Relaxed surfaces of Mo2TaW2 (P4/nmm)

Miller indices refer to the conventional cell with roughly a = 3.2 Å, c = 16.0 Å. A slab's termination, or an adsorbate's site, needn't be the most stable one. Unless it was free, the lattice is the bulk crystal's, which may come from another functional.

A (110) slab (20 Mo, 10 Ta and 20 W atoms), relaxed in r2SCAN:
50
Lattice="4.495 0 0 0 15.987 0 0 0 23.89" pbc="T T F"
Mo 0 0.743 7.512
Ta 2.248 2.452 7.47
Mo 0 4.096 7.49
Mo 2.248 11.891 7.49
Ta 0 13.535 7.47
Mo 2.248 15.244 7.512
W 2.248 5.636 7.563
W 0 7.227 7.56
W 2.248 8.76 7.56
W 0 10.351 7.563
Mo 2.248 0.765 9.677
Ta 0 2.415 9.671
Mo 2.248 4.048 9.689
W 0 5.595 9.7
W 2.248 7.21 9.717
W 0 8.777 9.717
W 2.248 10.392 9.7
Mo 0 11.939 9.689
Ta 2.248 13.572 9.671
Mo 0 15.222 9.677
Mo 0 0.762 11.945
Ta 2.248 2.411 11.945
Mo 0 4.047 11.945
W 2.248 5.594 11.945
W 0 7.206 11.945
W 2.248 8.781 11.945
W 0 10.393 11.945
Mo 2.248 11.94 11.945
Ta 0 13.576 11.945
Mo 2.248 15.225 11.945
Mo 2.248 0.765 14.213
Ta 0 2.415 14.219
Mo 2.248 4.048 14.201
W 0 5.595 14.19
W 2.248 7.21 14.173
W 0 8.777 14.173
W 2.248 10.392 14.19
Mo 0 11.939 14.201
Ta 2.248 13.572 14.219
Mo 0 15.222 14.213
W 2.248 5.636 16.327
W 0 7.227 16.33
W 2.248 8.76 16.33
W 0 10.351 16.327
Mo 0 0.743 16.378
Ta 2.248 2.452 16.42
Mo 0 4.096 16.4
Mo 2.248 11.891 16.4
Ta 0 13.535 16.42
Mo 2.248 15.244 16.378

A (105) slab (20 Mo, 10 Ta and 20 W atoms), relaxed in r2SCAN:
50
Lattice="3.1784 0 0 0 22.5421 0 0 0 24.0111" pbc="T T F"
Mo 2.384 6.757 7.527
Ta 0.795 9.055 7.502
Mo 0.795 13.577 7.526
Ta 2.384 15.885 7.503
W 0.795 0.089 7.631
W 2.384 2.296 7.614
W 0.795 4.551 7.63
Mo 2.384 11.387 7.578
Mo 0.795 18.195 7.576
W 2.384 20.378 7.629
Ta 0.795 6.825 9.744
Mo 2.384 9.116 9.744
Mo 0.795 11.319 9.687
Ta 2.384 13.636 9.72
Mo 0.795 15.919 9.741
W 2.384 18.118 9.734
W 2.384 0.063 9.782
W 0.795 2.323 9.794
Mo 2.384 4.542 9.753
W 0.795 20.381 9.784
W 0.795 0.075 12.038
Mo 2.384 2.287 12.015
Ta 0.795 4.576 12.033
Mo 2.384 6.878 12.039
Mo 0.795 9.076 11.972
Ta 2.384 11.378 11.978
Mo 0.795 13.667 11.996
W 2.384 15.879 11.973
W 0.795 18.138 11.994
W 2.384 20.357 12.017
W 2.384 13.631 14.217
W 0.795 15.891 14.229
W 2.384 18.114 14.228
Mo 2.384 0.034 14.271
Ta 0.795 2.318 14.291
Mo 2.384 4.634 14.324
Mo 0.795 6.837 14.267
Ta 2.384 9.129 14.268
Mo 0.795 11.411 14.258
W 0.795 20.377 14.277
Mo 0.795 4.567 16.433
W 2.384 11.403 16.381
W 0.795 13.657 16.397
W 2.384 15.865 16.38
W 0.795 18.118 16.382
Mo 2.384 20.301 16.435
Ta 0.795 0.069 16.508
Mo 2.384 2.376 16.485
Ta 2.384 6.898 16.509
Mo 0.795 9.197 16.484

A (001) slab (4 Mo, 2 Ta and 4 W atoms), relaxed in r2SCAN with the first 4 atoms held:
10
Lattice="3.1784 0 0 0 3.1784 0 0 0 29.2281" pbc="T T F"
W 2.384 2.384 12.241
W 0.795 0.795 13.802
W 2.384 2.384 15.41
Mo 0.795 0.795 16.952
Ta 0.795 0.795 7.568
Mo 2.384 2.384 9.062
W 0.795 0.795 10.62
Ta 2.384 2.384 18.61
Mo 0.795 0.795 20.275
Mo 2.384 2.384 21.639

A (111) slab (20 Mo, 10 Ta and 20 W atoms), relaxed in r2SCAN with the first 18 atoms held:
50
Lattice="4.495 0 0 2.2475 16.1442 0 0 0 25.7971" pbc="T T F"
Mo 2.248 11.025 10.998
Ta 4.495 12.651 11.227
Mo 2.248 14.294 11.458
Mo 4.495 15.805 11.67
Ta 4.495 1.303 11.901
Mo 2.248 2.929 12.13
W 4.495 4.455 12.344
W 2.248 6.048 12.568
W 4.495 7.593 12.786
W 2.248 9.186 13.009
Mo 4.495 10.712 13.224
Ta 2.248 12.338 13.453
Mo 4.495 13.981 13.684
Mo 2.248 15.492 13.896
Ta 2.248 0.99 14.127
Mo 4.495 2.616 14.355
W 2.248 4.142 14.57
W 4.495 5.735 14.794
Ta 4.495 2.082 7.638
Mo 2.248 3.67 7.767
W 4.495 5.141 8.031
W 2.248 6.719 8.226
W 4.495 8.215 8.44
W 2.248 9.781 8.666
Mo 4.495 11.306 8.819
Ta 2.248 12.954 9.048
Mo 4.495 14.611 9.294
Mo 2.248 16.105 9.476
Ta 2.248 1.577 9.57
Mo 4.495 3.236 9.907
W 2.248 4.772 10.121
W 4.495 6.37 10.363
W 2.248 7.913 10.58
W 4.495 9.508 10.792
W 2.248 7.279 14.995
W 4.495 8.867 15.235
Mo 2.248 10.4 15.456
Ta 4.495 12.017 15.69
Mo 2.248 13.655 15.91
Mo 4.495 15.197 16.167
Ta 4.495 0.697 16.354
Mo 2.248 2.35 16.552
W 4.495 3.862 16.683
W 2.248 5.457 16.921
W 4.495 6.963 17.144
W 2.248 8.532 17.346
Mo 4.495 10.022 17.628
Ta 2.248 11.637 17.853
Mo 4.495 13.301 17.987
Mo 2.248 14.683 18.146

A (103) slab (16 Mo, 8 Ta and 16 W atoms), relaxed in r2SCAN:
40
Lattice="3.1784 0 0 0 18.6147 0 0 0 25.7505" pbc="T T F"
Mo 0.795 3.012 7.663
Ta 2.384 0.882 8.044
W 0.795 9.955 8.138
W 2.384 7.946 8.561
Mo 0.795 17.273 8.576
W 0.795 5.8 9.084
Mo 2.384 15.216 9.132
Ta 0.795 12.977 9.527
W 2.384 3.573 9.613
Mo 2.384 10.689 10.049
Mo 0.795 1.424 10.23
W 0.795 8.49 10.698
Ta 2.384 17.846 10.75
W 2.384 6.292 11.202
Mo 0.795 15.619 11.244
W 0.795 4.139 11.809
Mo 2.384 13.495 11.768
Ta 0.795 11.259 12.26
W 2.384 1.966 12.368
Mo 2.384 9.035 12.804
Mo 0.795 18.426 12.946
W 0.795 6.88 13.382
Ta 2.384 16.202 13.49
W 2.384 4.706 13.941
Mo 0.795 13.965 13.983
W 0.795 2.554 14.548
Mo 2.384 11.842 14.507
Ta 0.795 9.615 15.001
W 2.384 0.356 15.053
Mo 2.384 7.422 15.52
Mo 0.795 16.772 15.702
W 0.795 5.273 16.138
Ta 2.384 14.483 16.223
Mo 0.795 12.245 16.619
W 2.384 3.046 16.667
W 0.795 0.9 17.189
Mo 2.384 10.187 17.174
W 2.384 17.505 17.612
Ta 0.795 7.963 17.707
Mo 2.384 5.833 18.087

A (112) slab (20 Mo, 10 Ta and 20 W atoms), relaxed in r2SCAN:
50
Lattice="4.495 0 0 0 16.6069 0 0 0 25.6818" pbc="T T F"
Mo 0 3.817 7.604
W 2.248 5.172 8.049
Ta 2.248 13.439 8.06
Mo 0 15.034 8.425
W 0 6.698 8.466
W 2.248 8.148 8.85
Mo 2.248 16.427 8.771
Ta 0 1.468 9.147
W 0 9.678 9.259
Mo 2.248 2.997 9.56
Mo 2.248 11.154 9.582
Ta 0 12.715 9.91
W 0 4.5 10.023
W 2.248 6.033 10.493
Mo 2.248 14.338 10.452
W 0 7.554 10.927
Mo 0 15.818 10.861
Ta 2.248 0.794 11.292
W 2.248 9.086 11.345
Mo 0 2.365 11.737
Mo 0 10.572 11.751
W 2.248 3.853 12.166
Ta 2.248 12.138 12.177
W 0 5.415 12.62
Mo 0 13.743 12.618
W 2.248 6.934 13.061
Mo 2.248 15.212 13.064
Ta 0 0.21 13.505
W 0 8.496 13.516
Mo 2.248 1.777 13.931
Mo 2.248 9.983 13.945
W 0 3.263 14.337
Ta 0 11.554 14.39
W 2.248 4.795 14.755
Mo 2.248 13.138 14.821
W 0 6.315 15.189
Mo 0 14.618 15.229
W 2.248 7.849 15.659
Ta 2.248 16.24 15.772
Mo 0 1.195 16.1
Mo 0 9.352 16.121
W 2.248 2.67 16.423
Ta 2.248 10.88 16.535
W 0 4.201 16.832
Mo 0 12.529 16.911
W 2.248 5.651 17.216
Mo 2.248 13.921 17.256
W 0 7.176 17.632
Ta 0 15.517 17.622
Mo 2.248 8.532 18.078

A (1 1 10) slab (32 Mo, 16 Ta and 32 W atoms), relaxed in r2SCAN:
80
Lattice="4.495 0 0 0 27.581 0 0 0 24.1283" pbc="T T F"
Mo 0 4.093 7.612
Ta 0 6.838 7.599
Mo 0 12.476 7.573
Ta 0 15.218 7.6
Mo 0 9.696 7.674
Mo 0 18.06 7.683
W 0 1.297 7.775
W 0 20.728 7.754
W 0 23.44 7.763
W 0 26.146 7.762
Mo 2.248 10.608 8.724
Ta 2.248 13.441 8.718
Mo 2.248 2.281 8.807
Ta 2.248 5.093 8.755
Mo 2.248 7.898 8.789
Mo 2.248 16.247 8.804
W 2.248 18.95 8.824
W 2.248 21.691 8.869
W 2.248 24.408 8.861
W 2.248 27.148 8.866
Mo 0 8.819 10.023
Ta 0 11.639 10.035
Mo 0 0.52 10.144
Ta 0 3.309 10.096
Mo 0 6.093 10.107
Mo 0 14.422 10.081
W 0 17.139 10.075
W 0 19.897 10.153
W 0 22.624 10.176
W 0 25.372 10.184
Mo 2.248 6.967 11.341
Ta 2.248 9.777 11.339
W 2.248 15.286 11.339
Ta 2.248 1.457 11.433
Mo 2.248 4.254 11.436
Mo 2.248 12.567 11.36
W 2.248 18.046 11.393
W 2.248 20.77 11.433
Mo 2.248 26.243 11.437
W 2.248 23.526 11.464
Mo 0 5.123 12.693
Ta 0 7.919 12.695
Mo 0 10.714 12.691
W 0 13.431 12.665
W 0 16.187 12.696
W 0 18.912 12.736
Mo 0 2.409 12.787
W 0 21.672 12.79
Mo 0 24.39 12.768
Ta 0 27.18 12.789
W 2.248 11.585 13.944
Mo 2.248 3.283 14.022
Ta 2.248 6.067 14.032
Mo 2.248 8.856 13.985
W 2.248 14.333 13.952
W 2.248 17.06 13.975
Mo 2.248 22.535 14.047
Mo 2.248 0.557 14.106
W 2.248 19.818 14.053
Ta 2.248 25.318 14.094
Mo 0 1.478 15.339
Mo 0 7.095 15.321
W 0 9.809 15.263
W 0 12.549 15.267
W 0 15.266 15.259
W 0 18.007 15.304
Mo 0 20.71 15.324
Ta 0 4.284 15.373
Ta 0 23.516 15.41
Mo 0 26.349 15.404
W 2.248 8.079 16.353
W 2.248 10.811 16.366
W 2.248 13.517 16.365
W 2.248 16.229 16.375
Mo 2.248 18.897 16.445
Ta 2.248 2.538 16.53
Mo 2.248 5.283 16.516
Ta 2.248 21.739 16.528
Mo 2.248 27.261 16.454
Mo 2.248 24.481 16.555

A (215) slab (32 Mo, 16 Ta and 32 W atoms), relaxed in r2SCAN:
80
Lattice="7.1072 0 0 0 17.4956 0 0 0 24.0465" pbc="T T F"
Ta 4.55 0.736 7.608
Mo 6.728 2.623 7.617
Mo 1.723 4.216 7.644
Ta 3.853 6.048 7.619
Mo 6.033 7.921 7.599
Mo 2.442 16.401 7.63
W 1.001 9.569 7.695
W 3.147 11.309 7.693
W 5.264 13.01 7.694
W 0.281 14.736 7.7
Ta 1.766 1.37 8.729
Ta 1.07 6.674 8.732
Mo 3.882 3.186 8.752
Mo 6.037 4.867 8.777
Mo 3.192 8.449 8.756
W 5.331 10.151 8.783
W 0.338 11.905 8.796
W 2.473 13.611 8.797
W 4.594 15.383 8.785
Mo 6.724 17.083 8.764
Ta 6.059 1.991 10.041
Mo 1.08 3.785 10.045
Mo 3.918 0.21 10.059
Mo 3.213 5.48 10.072
Ta 5.354 7.275 10.054
Mo 0.377 9.047 10.084
W 2.515 10.756 10.104
W 4.643 12.516 10.106
W 6.775 14.237 10.096
W 1.799 15.997 10.056
Mo 1.067 0.771 11.345
Ta 3.2 2.56 11.345
Mo 5.332 4.361 11.342
W 3.914 14.807 11.35
W 6.044 16.572 11.334
Mo 0.364 6.044 11.374
Ta 2.498 7.842 11.366
Mo 4.629 9.623 11.365
W 6.765 11.33 11.378
W 1.784 13.086 11.365
Mo 5.321 1.349 12.682
Ta 0.345 3.129 12.68
Mo 2.479 4.927 12.672
Mo 4.618 6.61 12.705
Ta 6.75 8.411 12.702
Mo 1.776 10.2 12.701
W 3.906 11.895 12.713
W 6.036 13.66 12.697
W 1.059 15.381 12.682
W 3.186 17.137 12.669
W 0.328 0.215 13.943
W 5.307 15.951 13.94
Mo 2.465 1.924 13.963
Ta 4.596 3.696 13.992
Mo 6.737 5.491 13.974
Mo 1.763 7.186 14.002
Ta 3.892 8.98 14.005
Mo 6.032 10.761 13.987
W 1.044 12.47 13.991
W 3.175 14.23 13.95
W 0.37 14.855 15.25
W 4.619 0.82 15.264
Mo 6.758 2.522 15.291
Ta 1.773 4.297 15.314
Mo 3.913 6.104 15.27
Mo 6.068 7.785 15.294
Ta 1.077 9.601 15.318
Mo 3.226 11.384 15.283
W 5.356 13.084 15.262
W 2.505 16.562 15.251
W 2.562 13.73 16.347
W 1.841 1.403 16.352
Mo 3.917 3.051 16.448
Ta 6.097 4.924 16.427
Mo 1.12 6.755 16.403
Mo 3.222 8.348 16.43
Ta 5.4 10.235 16.439
Mo 0.401 12.065 16.417
W 4.686 15.457 16.353
W 6.803 17.158 16.353
